Relaxed structures: Cmc21 Mg2PN3(100) on F-43m AlSb(110)

4 cells of Mg2PN3(100) on 4 of AlSb(110), with [01-1] along [1-1-2]; the film is strained by +3.2% and −1.4% in the plane and −0.5% along its normal. The learned potential PET-MAD placed the film on the substrate, for up to three pairs of terminations. DFT then relaxed up to 6 Å on each side of the interface, with the rest of the substrate held and the rest of the film rigid, and the same atoms of each slab alone.

The interface (44 Al, 64 Mg, 96 N, 32 P and 44 Sb atoms), relaxed in r2SCAN+rVV10:
280
Lattice="4.3594 6.1652 0 -13.0783 6.1652 0 0 0 56" pbc="T T F"
Sb -2.184 1.735 7.15
Sb -10.903 7.9 7.15
Sb -6.543 7.9 7.15
Sb -2.184 7.9 7.15
Al -0.007 0.486 7.96
Al -8.726 6.652 7.96
Al -4.366 6.652 7.96
Al -0.007 6.652 7.96
Al -2.177 3.056 9.478
Al -10.896 9.221 9.478
Al -6.537 9.221 9.478
Al -2.177 9.221 9.478
Sb -8.717 4.606 9.616
Sb -4.357 4.606 9.616
Sb 0.002 4.606 9.616
Sb -8.717 10.772 9.616
Sb -2.178 1.571 11.731
Sb -10.897 7.736 11.731
Sb -6.538 7.736 11.731
Sb -2.178 7.736 11.731
Al -0.001 0.02 11.776
Al -8.72 6.186 11.776
Al -4.36 6.186 11.776
Al -0.001 6.186 11.776
Al -6.539 3.083 13.933
Al -2.18 3.083 13.933
Al 2.18 3.083 13.933
Sb -8.719 4.624 13.933
Sb -4.359 4.624 13.933
Sb 0 4.624 13.933
Al -6.539 9.248 13.933
Sb -8.719 10.789 13.933
Al 0 0 16.113
Sb -2.18 1.541 16.113
Al -8.719 6.165 16.113
Al -4.359 6.165 16.113
Al 0 6.165 16.113
Sb -10.899 7.706 16.113
Sb -6.539 7.707 16.113
Sb -2.18 7.707 16.113
Al -6.539 3.083 18.293
Al -2.18 3.083 18.293
Al 2.18 3.083 18.293
Sb -8.719 4.624 18.293
Sb -4.359 4.624 18.293
Sb 0 4.624 18.293
Al -6.539 9.248 18.293
Sb -8.719 10.789 18.293
Al 0 0 20.472
Sb -2.18 1.541 20.472
Al -8.719 6.165 20.472
Al -4.359 6.165 20.472
Al 0 6.165 20.472
Sb -10.899 7.706 20.472
Sb -6.539 7.707 20.472
Sb -2.18 7.707 20.472
Al -6.539 3.083 22.652
Al -2.18 3.083 22.652
Al 2.18 3.083 22.652
Sb -8.719 4.624 22.652
Sb -4.359 4.624 22.652
Sb 0 4.624 22.652
Al -6.539 9.248 22.652
Sb -8.719 10.789 22.652
Sb -10.877 7.646 24.739
Sb -2.144 1.469 24.75
Al -0.013 6.182 24.79
Sb -6.578 7.675 24.808
Sb -2.18 7.729 24.799
Al -8.734 6.082 24.922
Al -4.36 6.159 24.93
Al -8.684 12.253 24.949
Al -2.222 3.071 26.823
Al -6.491 3.262 26.834
Al -10.733 9.264 26.794
Sb 0.07 4.46 26.875
Al -6.671 9.175 26.995
Sb -8.813 4.497 27.167
Sb -4.286 4.704 27.242
Sb -8.717 10.869 27.318
Al 0.047 6.501 28.466
Sb -10.859 7.553 28.723
Sb -6.745 7.189 28.758
Sb -2.141 7.791 28.829
Sb -2.178 1.81 29.159
Al -4.309 6.551 29.478
Al -0.026 0.379 29.56
Al -9.15 5.783 29.562
Mg -5.269 8.983 31.113
Mg -0.312 3.338 31.197
N -9.792 5.027 31.235
Mg -4.17 4.091 31.313
Mg 1.046 5.999 31.431
N -4.452 6.46 31.382
Mg -10.943 7.786 31.384
Mg -1.315 7.856 31.4
N -0.853 5.253 31.479
Mg -6.527 6.166 31.457
N -12.733 6.453 31.452
Mg -7.542 10.607 31.461
N 1.675 3.59 31.643
N -6.144 3.809 31.58
N -3.722 1.955 31.742
N -7.1 8.408 31.75
P -0.553 0.591 32.839
N -1.185 2.157 32.769
P -9.332 5.582 32.77
P -3.885 7.101 32.822
N -9.475 7.271 32.799
N -3.992 8.801 32.773
P -7.024 3.761 32.894
P 2.514 4.032 32.922
P -1.607 5.286 32.887
N 2.481 5.743 32.925
P -8.15 8.389 32.946
N -8.905 9.898 32.877
P -2.851 2.454 32.975
N -2.9 4.173 32.958
N -7.725 5.318 32.969
N -2.28 6.838 32.98
N -10.162 4.952 34.016
N -4.709 6.577 34.125
N 0.338 0.531 34.188
N -0.733 5.152 34.247
N 1.925 3.453 34.318
N -6.243 3.573 34.296
N -3.444 1.917 34.374
Mg -0.126 3.127 34.419
N -7.425 8.24 34.379
Mg -5.443 8.979 34.353
Mg -4.345 4.425 34.457
Mg 1.136 5.979 34.513
Mg -6.718 6.278 34.518
Mg -10.833 7.523 34.453
Mg -1.162 7.778 34.5
Mg -7.816 10.819 34.463
Mg -0.519 0.577 36.116
Mg -1.599 5.181 36.127
Mg -9.426 5.415 36.084
Mg -3.964 6.99 36.109
Mg -2.849 2.39 36.216
Mg -7.065 3.637 36.157
Mg 2.571 3.921 36.178
Mg -8.188 8.29 36.214
N -0.84 2.691 36.365
N -3.513 4.363 36.365
N -7.38 5.774 36.365
N 1.937 5.904 36.365
N -1.93 7.315 36.365
N -10.052 7.445 36.365
N -4.603 8.987 36.365
N -8.469 10.398 36.365
N 1.497 2.96 37.722
P -0.153 3.239 37.722
N -5.697 3.41 37.723
P -4.378 4.488 37.722
N -0.248 4.951 37.723
N -5.042 6.043 37.722
P 1.071 6.029 37.722
P -6.692 6.321 37.722
N -12.236 6.492 37.723
P -10.917 7.57 37.722
N 0.407 7.584 37.722
P -1.243 7.862 37.722
N -6.787 8.034 37.723
P -5.468 9.111 37.722
N -6.132 10.666 37.722
P -7.782 10.945 37.722
N -0.843 2.692 39.079
N -3.511 4.361 39.078
N -7.382 5.775 39.079
N 1.938 5.902 39.078
N -1.933 7.316 39.079
N -10.05 7.443 39.078
N -4.601 8.985 39.078
N -8.472 10.399 39.079
Mg -0.521 0.559 39.303
Mg -2.878 2.367 39.295
Mg -7.061 3.641 39.303
Mg 2.572 3.909 39.295
Mg -1.611 5.183 39.303
Mg -9.417 5.45 39.295
Mg -3.967 6.991 39.295
Mg -8.15 8.265 39.303
Mg -0.153 3.14 40.975
Mg -4.334 4.411 40.967
Mg 1.115 5.952 40.967
Mg -6.692 6.222 40.975
Mg -10.874 7.493 40.967
Mg -1.243 7.763 40.975
Mg -5.424 9.035 40.967
Mg -7.782 10.846 40.975
N 0.302 0.509 41.191
N -3.565 1.921 41.192
N 1.884 3.462 41.192
N -6.237 3.592 41.191
N -10.104 5.003 41.192
N -0.788 5.133 41.191
N -4.655 6.544 41.192
N -7.327 8.216 41.191
P -0.564 0.634 42.548
N -1.228 2.189 42.549
P -2.878 2.468 42.549
P -7.103 3.717 42.548
P 2.571 4.009 42.549
N -2.972 4.18 42.549
N -7.767 5.272 42.549
P -1.654 5.258 42.548
P -9.417 5.55 42.549
N 2.477 5.722 42.549
N -2.318 6.813 42.549
P -3.968 7.092 42.549
N -9.511 7.263 42.549
P -8.193 8.341 42.548
N -4.062 8.804 42.549
N -8.857 9.896 42.549
N 0.304 0.508 43.904
N -3.567 1.922 43.905
N 1.882 3.463 43.905
N -6.236 3.59 43.904
N -10.107 5.004 43.905
N -0.786 5.131 43.904
N -4.657 6.546 43.905
N -7.326 8.214 43.904
Mg -0.153 3.138 44.121
Mg -4.336 4.412 44.13
Mg 1.113 5.953 44.13
Mg -6.692 6.221 44.121
Mg -10.875 7.495 44.13
Mg -1.243 7.762 44.121
Mg -5.426 9.036 44.13
Mg -7.782 10.845 44.121
Mg -0.515 0.559 45.789
Mg -2.88 2.364 45.795
Mg -7.054 3.641 45.789
Mg 2.569 3.905 45.795
Mg -1.605 5.183 45.789
Mg -9.419 5.446 45.795
Mg -3.97 6.988 45.795
Mg -8.144 8.265 45.789
N -0.839 2.687 46.011
N -3.518 4.376 46.021
N -7.378 5.769 46.011
N 1.932 5.917 46.021
N -1.929 7.311 46.011
N -10.057 7.458 46.021
N -4.607 9 46.021
N -8.468 10.393 46.011
N 1.489 2.964 47.381
P -0.171 3.226 47.398
N -5.687 3.405 47.382
P -4.362 4.494 47.406
N -0.238 4.946 47.382
N -5.05 6.047 47.381
P 1.087 6.035 47.406
P -6.71 6.309 47.398
N -12.226 6.488 47.382
P -10.901 7.577 47.406
N 0.399 7.588 47.381
P -1.261 7.85 47.398
N -6.777 8.029 47.382
P -5.452 9.118 47.406
N -6.14 10.671 47.381
P -7.8 10.932 47.398
N -0.87 2.683 48.747
N -7.409 5.766 48.747
N -1.96 7.307 48.747
N -8.499 10.39 48.747
N -3.514 4.394 48.773
N 1.935 5.935 48.773
N -10.053 7.476 48.773
N -4.604 9.018 48.773
Mg -0.558 0.593 48.859
Mg -2.879 2.428 48.853
Mg -7.098 3.676 48.859
Mg 2.571 3.969 48.853
Mg -1.648 5.217 48.859
Mg -9.418 5.511 48.853
Mg -3.968 7.052 48.853
Mg -8.187 8.3 48.859

The strained slab of Cmc21 Mg2PN3(100) alone (64 Mg, 96 N and 32 P atoms), relaxed in r2SCAN+rVV10:
192
Lattice="4.3594 6.1652 0 -13.0783 6.1652 0 0 0 30.72" pbc="T T F"
Mg -0.163 3.187 6.644
Mg -4.388 4.437 6.64
Mg 1.061 5.978 6.64
Mg -6.702 6.269 6.644
Mg -10.927 7.519 6.64
Mg -1.253 7.811 6.644
Mg -5.478 9.061 6.64
Mg -7.792 10.893 6.644
N 0.283 0.528 6.713
N -3.6 1.901 6.737
N 1.849 3.442 6.737
N -6.256 3.61 6.713
N -10.139 4.984 6.737
N -0.807 5.152 6.713
N -4.69 6.525 6.737
N -7.346 8.234 6.713
P -0.566 0.63 8.083
N -1.245 2.184 8.11
P -2.901 2.447 8.091
P -7.106 3.712 8.083
P 2.548 3.989 8.091
N -2.978 4.164 8.11
N -7.784 5.267 8.11
P -1.656 5.254 8.083
P -9.44 5.53 8.091
N 2.471 5.705 8.11
N -2.335 6.808 8.11
P -3.991 7.071 8.091
N -9.518 7.246 8.11
P -8.195 8.336 8.083
N -4.068 8.788 8.11
N -8.874 9.891 8.11
N 0.28 0.509 9.465
N -3.573 1.903 9.471
N 1.876 3.445 9.471
N -6.259 3.592 9.465
N -10.112 4.986 9.471
N -0.81 5.133 9.465
N -4.663 6.527 9.471
N -7.349 8.216 9.465
Mg -0.167 3.123 9.7
Mg -4.345 4.401 9.705
Mg 1.104 5.942 9.705
Mg -6.706 6.205 9.7
Mg -10.884 7.484 9.705
Mg -1.256 7.747 9.7
Mg -5.435 9.025 9.705
Mg -7.796 10.829 9.7
Mg -0.536 0.551 11.364
Mg -2.888 2.352 11.371
Mg -7.076 3.634 11.364
Mg 2.561 3.894 11.371
Mg -1.626 5.175 11.364
Mg -9.427 5.435 11.371
Mg -3.978 6.976 11.371
Mg -8.165 8.258 11.364
N -0.853 2.679 11.591
N -3.525 4.351 11.591
N -7.392 5.762 11.591
N 1.924 5.892 11.591
N -1.943 7.303 11.591
N -10.064 7.433 11.591
N -4.615 8.975 11.591
N -8.482 10.386 11.591
N 1.484 2.948 12.948
P -0.166 3.226 12.949
N -5.709 3.398 12.949
P -4.391 4.475 12.948
N -0.26 4.939 12.949
N -5.055 6.03 12.948
P 1.059 6.017 12.948
P -6.705 6.309 12.949
N -12.249 6.48 12.949
P -10.93 7.558 12.948
N 0.395 7.572 12.948
P -1.255 7.85 12.949
N -6.799 8.021 12.949
P -5.48 9.099 12.948
N -6.145 10.654 12.948
P -7.795 10.933 12.949
N -0.855 2.68 14.305
N -3.523 4.349 14.304
N -7.394 5.763 14.305
N 1.926 5.89 14.304
N -1.945 7.304 14.305
N -10.063 7.431 14.304
N -4.613 8.973 14.304
N -8.484 10.387 14.305
Mg -0.534 0.547 14.529
Mg -2.89 2.355 14.521
Mg -7.073 3.629 14.529
Mg 2.559 3.897 14.521
Mg -1.624 5.17 14.529
Mg -9.429 5.438 14.521
Mg -3.98 6.979 14.521
Mg -8.163 8.253 14.529
Mg -0.165 3.127 16.201
Mg -4.347 4.399 16.193
Mg 1.103 5.94 16.193
Mg -6.704 6.21 16.201
Mg -10.886 7.481 16.193
Mg -1.255 7.751 16.201
Mg -5.437 9.023 16.193
Mg -7.794 10.834 16.201
N 0.289 0.497 16.417
N -3.577 1.908 16.418
N 1.872 3.45 16.418
N -6.25 3.58 16.417
N -10.117 4.991 16.418
N -0.8 5.121 16.417
N -4.667 6.532 16.418
N -7.34 8.204 16.417
P -0.576 0.622 17.774
N -1.24 2.177 17.775
P -2.89 2.456 17.775
P -7.115 3.705 17.774
P 2.559 3.997 17.775
N -2.985 4.168 17.776
P -1.666 5.246 17.774
N -7.779 5.26 17.775
P -9.429 5.538 17.775
N 2.465 5.71 17.776
N -2.33 6.801 17.775
P -3.98 7.08 17.775
N -9.524 7.251 17.776
P -8.205 8.329 17.774
N -4.075 8.792 17.776
N -8.869 9.884 17.775
N 0.291 0.495 19.131
N -3.58 1.91 19.131
N 1.869 3.451 19.131
N -6.248 3.578 19.131
N -10.119 4.992 19.131
N -0.799 5.119 19.131
N -4.67 6.534 19.131
N -7.338 8.202 19.131
Mg -0.165 3.126 19.347
Mg -6.704 6.208 19.347
Mg -1.255 7.75 19.347
Mg -7.794 10.832 19.347
Mg -4.348 4.4 19.356
Mg 1.101 5.941 19.356
Mg -10.887 7.482 19.356
Mg -5.438 9.024 19.356
Mg -0.527 0.547 21.015
Mg -2.892 2.352 21.021
Mg -7.066 3.629 21.015
Mg 2.557 3.893 21.021
Mg -1.617 5.171 21.015
Mg -9.432 5.434 21.021
Mg -3.982 6.976 21.021
Mg -8.156 8.253 21.015
N -0.851 2.675 21.238
N -3.53 4.364 21.247
N -7.39 5.757 21.238
N 1.919 5.905 21.247
N -1.941 7.299 21.238
N -10.069 7.446 21.247
N -4.62 8.988 21.247
N -8.48 10.381 21.238
N 1.476 2.952 22.607
P -0.183 3.214 22.624
N -5.7 3.393 22.608
P -4.375 4.482 22.633
N -0.25 4.934 22.608
N -5.063 6.035 22.607
P 1.075 6.023 22.633
P -6.722 6.296 22.624
N -12.239 6.475 22.608
P -10.914 7.564 22.633
N 0.386 7.576 22.607
P -1.273 7.838 22.624
N -6.79 8.017 22.608
P -5.464 9.106 22.633
N -6.153 10.659 22.607
P -7.812 10.92 22.624
N -0.882 2.671 23.973
N -3.527 4.382 23.999
N -7.421 5.754 23.973
N 1.923 5.923 23.999
N -1.972 7.295 23.973
N -10.066 7.464 23.999
N -4.616 9.006 23.999
N -8.511 10.377 23.973
Mg -0.571 0.581 24.085
Mg -2.891 2.416 24.079
Mg -7.11 3.663 24.085
Mg 2.558 3.957 24.079
Mg -1.661 5.205 24.085
Mg -9.43 5.498 24.079
Mg -3.981 7.04 24.079
Mg -8.2 8.287 24.085
